Relaxed structures: Nb(110) on N-ended Ta2N(−12−11) (ε-Fe2N structure)

The metal film is strained to fit the substrate, and the learned potential PET-MAD placed it. DFT then relaxed the substrate's upper half and the film's two nearest planes, with the rest of the film rigid.

The substrate's slab alone (24 N and 48 Ta atoms), relaxed in r2SCAN+rVV10:
72
Lattice="7.2167 0 0 2.8489 14.1494 0 0 0 27.6993" pbc="T T F"
N 7.007 1.796 5.5
N 3.145 6.513 5.501
N 8.431 8.871 5.5
N 4.569 13.588 5.501
Ta 7.266 3.865 5.649
Ta 5.224 6.359 5.649
Ta 8.691 10.94 5.649
Ta 6.649 13.434 5.649
Ta 1.958 1.602 5.676
Ta 3.382 8.676 5.676
Ta 4.875 1.981 5.88
Ta 2.906 4.387 5.88
Ta 6.299 9.056 5.88
Ta 4.33 11.462 5.88
Ta 8.278 6.776 5.95
Ta 9.702 13.851 5.95
N 6.759 5.533 6.813
N 8.183 12.608 6.813
Ta 7.16 1.908 7.843
Ta 5.253 4.3 7.81
Ta 3.284 6.641 7.844
Ta 8.584 8.983 7.843
Ta 6.677 11.374 7.81
Ta 4.708 13.716 7.844
N 5.013 2.166 7.97
N 3.113 4.486 7.971
N 6.437 9.24 7.97
N 4.537 11.561 7.971
Ta 4.836 0.018 8.198
Ta 2.894 2.368 8.208
Ta 0.973 4.736 8.197
Ta 6.26 7.093 8.198
Ta 4.318 9.442 8.208
Ta 2.398 11.811 8.197
N 1.424 1.166 9.18
N 2.849 8.241 9.18
Ta 5.22 2.312 10.129
Ta 3.297 4.66 10.129
Ta 6.644 9.386 10.129
Ta 4.721 11.734 10.129
Ta 8.61 7.049 10.199
Ta 10.035 14.123 10.199
N 5.065 0.176 10.375
N 1.173 4.93 10.375
N 6.489 7.251 10.375
N 2.597 12.005 10.375
Ta 2.927 0.447 10.511
Ta 1.016 2.781 10.511
Ta 6.256 5.122 10.54
Ta 4.351 7.522 10.511
Ta 2.441 9.855 10.511
Ta 7.681 12.197 10.54
N 4.735 3.876 11.488
N 6.159 10.951 11.488
Ta 3.233 2.647 12.396
Ta 4.658 9.722 12.396
Ta 5.227 0.345 12.538
Ta 1.371 5.056 12.538
Ta 6.652 7.42 12.538
Ta 2.795 12.131 12.538
Ta 6.292 3.037 12.612
Ta 4.219 5.569 12.612
Ta 7.717 10.111 12.612
Ta 5.644 12.643 12.612
N 3.087 0.566 12.834
Ta 0.91 0.745 12.796
N 1.164 2.914 12.834
N 4.511 7.641 12.834
Ta 2.334 7.819 12.796
N 2.589 9.989 12.834
N 8.124 6.651 13.644
N 9.549 13.726 13.644

The strained film alone (52 Nb atoms), relaxed in r2SCAN+rVV10:
52
Lattice="7.2167 0 0 2.8489 14.1494 0 0 0 27.6993" pbc="T T F"
Nb 1.007 0.585 15.889
Nb 5.667 1.673 15.889
Nb 3.11 2.761 15.889
Nb 7.77 3.85 15.889
Nb 5.214 4.938 15.889
Nb 2.657 6.027 15.889
Nb 7.317 7.115 15.889
Nb 4.761 8.204 15.889
Nb 2.205 9.292 15.889
Nb 6.865 10.38 15.889
Nb 4.308 11.469 15.889
Nb 8.968 12.557 15.889
Nb 6.412 13.646 15.889
Nb 5.894 0.039 18.081
Nb 3.338 1.127 18.081
Nb 0.781 2.215 18.081
Nb 5.441 3.304 18.081
Nb 2.885 4.392 18.081
Nb 7.545 5.481 18.081
Nb 4.989 6.569 18.081
Nb 2.432 7.657 18.081
Nb 7.092 8.746 18.081
Nb 4.536 9.834 18.081
Nb 9.196 10.923 18.081
Nb 6.639 12.011 18.081
Nb 4.083 13.1 18.081
Nb 1.009 0.583 20.398
Nb 5.669 1.671 20.398
Nb 3.113 2.76 20.398
Nb 7.773 3.848 20.398
Nb 5.216 4.937 20.398
Nb 2.66 6.025 20.398
Nb 7.32 7.113 20.398
Nb 4.763 8.202 20.398
Nb 2.207 9.29 20.398
Nb 6.867 10.379 20.398
Nb 4.311 11.467 20.398
Nb 8.971 12.556 20.398
Nb 6.414 13.644 20.398
Nb 5.896 0.039 22.729
Nb 3.339 1.127 22.729
Nb 0.783 2.216 22.729
Nb 5.443 3.304 22.729
Nb 2.886 4.392 22.729
Nb 7.546 5.481 22.729
Nb 4.99 6.569 22.729
Nb 2.433 7.658 22.729
Nb 7.094 8.746 22.729
Nb 4.537 9.835 22.729
Nb 9.197 10.923 22.729
Nb 6.641 12.011 22.729
Nb 4.084 13.1 22.729
